Relaxed surfaces of W4Co15 (P63/m)

Miller indices refer to the conventional cell with roughly a = 11.1 Å, c = 4.1 Å. A slab's termination, or an adsorbate's site, needn't be the most stable one. Unless it was free, the lattice is the bulk crystal's, which may come from another functional.

A (10-10) slab (60 Co and 16 W atoms, net moment 50.5 μB), relaxed in r2SCAN with the first 42 atoms held:
76
Lattice="4.1026 0 0 0 11.064 0 0 0 33.5758" pbc="T T F"
Co 3.077 10.821 11.634
W 1.026 2.629 11.952
Co 3.077 4.109 12.115
Co 1.026 6.955 12.418
W 3.077 8.435 12.581
Co 1.026 0.243 12.9
Co 3.077 1.673 13.155
Co 1.026 4.689 13.423
Co 3.077 6.112 13.575
Co 1.026 9.051 13.928
Co 3.077 10.509 14.094
Co 1.026 2.334 14.483
W 3.077 3.808 14.623
W 1.026 6.711 14.938
Co 3.077 8.231 15.164
W 1.026 0 15.461
Co 3.077 1.461 15.664
Co 1.026 4.372 16.053
Co 3.077 5.852 16.145
Co 1.026 8.724 16.531
Co 3.077 10.158 16.624
Co 1.026 2.096 16.952
Co 3.077 3.436 17.163
Co 1.026 6.438 17.491
Co 3.077 7.871 17.585
Co 1.026 10.744 17.97
Co 3.077 1.16 18.062
Co 1.026 4.071 18.451
W 3.077 5.532 18.654
Co 1.026 8.365 18.951
W 3.077 9.885 19.177
W 1.026 1.724 19.492
Co 3.077 3.198 19.632
Co 1.026 6.086 20.021
Co 3.077 7.545 20.187
Co 1.026 10.484 20.54
Co 3.077 0.843 20.692
Co 1.026 3.859 20.96
Co 3.077 5.289 21.215
W 1.026 8.161 21.534
Co 3.077 9.641 21.697
Co 1.026 1.423 22
Co 1.026 7.562 7.494
Co 3.077 8.828 7.726
Co 1.026 0.946 7.911
Co 3.077 2.369 8.066
Co 1.026 5.111 8.299
Co 3.077 6.61 8.45
Co 1.026 9.633 8.764
W 3.077 0.044 9.104
Co 1.026 2.81 9.353
W 3.077 4.348 9.629
W 1.026 7.222 9.908
Co 3.077 8.74 10.072
Co 1.026 0.549 10.438
Co 3.077 2.014 10.613
Co 1.026 4.951 10.973
Co 3.077 6.376 11.103
Co 1.026 9.378 11.347
W 3.077 2.907 22.162
Co 1.026 5.792 22.484
Co 3.077 7.208 22.775
Co 1.026 10.223 22.97
Co 3.077 0.583 23.136
Co 1.026 3.511 23.524
Co 3.077 4.958 23.687
Co 1.026 7.893 24.106
W 3.077 9.377 24.213
W 1.026 1.109 24.501
Co 3.077 2.658 24.782
W 1.026 5.598 24.964
Co 3.077 7.061 25.307
Co 1.026 9.87 25.621
Co 3.077 0.337 25.766
Co 1.026 3.264 25.966
Co 3.077 4.599 26.115

A (10-10) slab (60 Co and 16 W atoms, net moment 49.7 μB), relaxed in r2SCAN with the first 40 atoms held:
76
Lattice="4.1026 0 0 0 11.064 0 0 0 33.5176" pbc="T T F"
Co 1.026 9.391 11.799
Co 3.077 10.821 12.055
W 1.026 2.629 12.373
Co 3.077 4.109 12.536
Co 1.026 6.955 12.839
W 3.077 8.435 13.002
Co 1.026 0.243 13.321
Co 3.077 1.673 13.577
Co 1.026 4.689 13.844
Co 3.077 6.112 13.996
Co 1.026 9.051 14.349
Co 3.077 10.509 14.515
Co 1.026 2.334 14.904
W 3.077 3.808 15.044
W 1.026 6.711 15.359
Co 3.077 8.231 15.585
W 1.026 0 15.882
Co 3.077 1.461 16.085
Co 1.026 4.372 16.474
Co 3.077 5.852 16.566
Co 1.026 8.724 16.952
Co 3.077 10.158 17.045
Co 1.026 2.096 17.373
Co 3.077 3.436 17.585
Co 1.026 6.438 17.912
Co 3.077 7.871 18.006
Co 1.026 10.744 18.391
Co 3.077 1.16 18.483
Co 1.026 4.071 18.872
W 3.077 5.532 19.076
Co 1.026 8.365 19.372
W 3.077 9.885 19.598
W 1.026 1.724 19.913
Co 3.077 3.198 20.053
Co 1.026 6.086 20.442
Co 3.077 7.545 20.608
Co 1.026 10.484 20.961
Co 3.077 0.843 21.113
Co 1.026 3.859 21.381
Co 3.077 5.289 21.637
Co 1.026 3.245 7.495
Co 3.077 4.585 7.566
Co 1.026 7.575 7.904
Co 3.077 8.883 8.116
Co 1.026 0.857 8.239
Co 3.077 2.337 8.407
Co 1.026 5.203 8.722
Co 3.077 6.7 8.868
Co 1.026 9.64 9.195
W 3.077 0.061 9.513
Co 1.026 2.788 9.784
W 3.077 4.344 10.032
W 1.026 7.262 10.347
Co 3.077 8.758 10.493
Co 1.026 0.553 10.871
Co 3.077 2.015 11.023
Co 1.026 4.952 11.36
Co 3.077 6.375 11.526
W 1.026 8.137 21.954
Co 3.077 9.621 22.113
Co 1.026 1.445 22.417
W 3.077 2.926 22.595
Co 1.026 5.777 22.954
Co 3.077 7.199 23.169
Co 1.026 10.214 23.404
Co 3.077 0.574 23.54
Co 1.026 3.5 24.018
Co 3.077 4.933 24.191
Co 1.026 7.82 24.518
W 3.077 9.373 24.613
W 1.026 1.136 24.873
Co 3.077 2.678 25.13
W 1.026 5.536 25.36
Co 3.077 7.012 25.578
Co 1.026 9.904 26.013
Co 3.077 0.297 26.124

A (11-20) slab (60 Co and 16 W atoms, net moment 46.7 μB), relaxed in r2SCAN with the first 30 atoms held:
76
Lattice="4.1026 0 0 0 19.1633 0 0 0 26.0673" pbc="T T F"
Co 3.077 14.478 10.889
Co 1.026 4.264 11.132
Co 3.077 16.947 11.126
W 3.077 0.315 11.422
Co 1.026 6.684 11.492
Co 3.077 2.897 11.626
W 1.026 9.267 11.696
Co 3.077 5.318 11.985
Co 1.026 11.798 11.991
Co 1.026 14.267 12.229
Co 3.077 7.92 12.312
W 1.026 16.807 12.601
Co 3.077 10.47 12.651
Co 1.026 0.152 12.902
Co 3.077 12.979 12.864
W 1.026 2.671 13.146
Co 3.077 15.377 13.165
Co 1.026 5.224 13.419
Co 3.077 18.007 13.482
Co 3.077 1.308 13.745
Co 1.026 7.754 13.77
Co 3.077 3.878 14.005
Co 1.026 10.215 14.082
W 3.077 6.388 14.325
W 1.026 12.776 14.325
Co 3.077 8.949 14.568
Co 1.026 15.285 14.645
Co 3.077 11.409 14.879
Co 1.026 17.855 14.905
Co 1.026 1.156 15.168
Co 1.026 9.762 7.431
W 1.026 12.296 7.81
Co 1.026 14.899 7.944
Co 3.077 8.55 7.97
Co 1.026 17.386 8.115
Co 3.077 10.898 8.197
Co 3.077 13.551 8.45
Co 1.026 0.606 8.633
W 3.077 16.087 8.842
W 1.026 3.172 8.913
Co 3.077 18.577 9.025
Co 1.026 5.714 9.137
Co 3.077 1.854 9.323
Co 1.026 8.278 9.318
Co 3.077 4.386 9.713
Co 1.026 10.757 9.66
Co 1.026 13.371 9.947
W 3.077 6.923 9.99
Co 3.077 9.445 10.209
Co 1.026 15.771 10.241
Co 1.026 18.242 10.439
W 3.077 11.964 10.488
Co 1.026 1.699 10.814
Co 3.077 13.944 15.224
Co 1.026 3.786 15.479
W 3.077 16.498 15.505
Co 3.077 19.009 15.717
Co 1.026 6.208 15.815
W 3.077 2.335 16.041
Co 1.026 8.735 16.052
Co 3.077 4.896 16.424
Co 1.026 11.293 16.377
Co 3.077 7.434 16.69
Co 1.026 13.845 16.723
W 3.077 9.918 16.815
Co 3.077 12.506 17.048
Co 1.026 16.232 17.028
W 1.026 18.836 17.162
Co 3.077 14.954 17.463
Co 1.026 2.236 17.595
Co 1.026 4.643 17.809
W 1.026 7.198 17.926
Co 3.077 17.487 17.861
Co 3.077 0.84 18.127
Co 3.077 3.365 18.303
Co 3.077 5.813 18.59
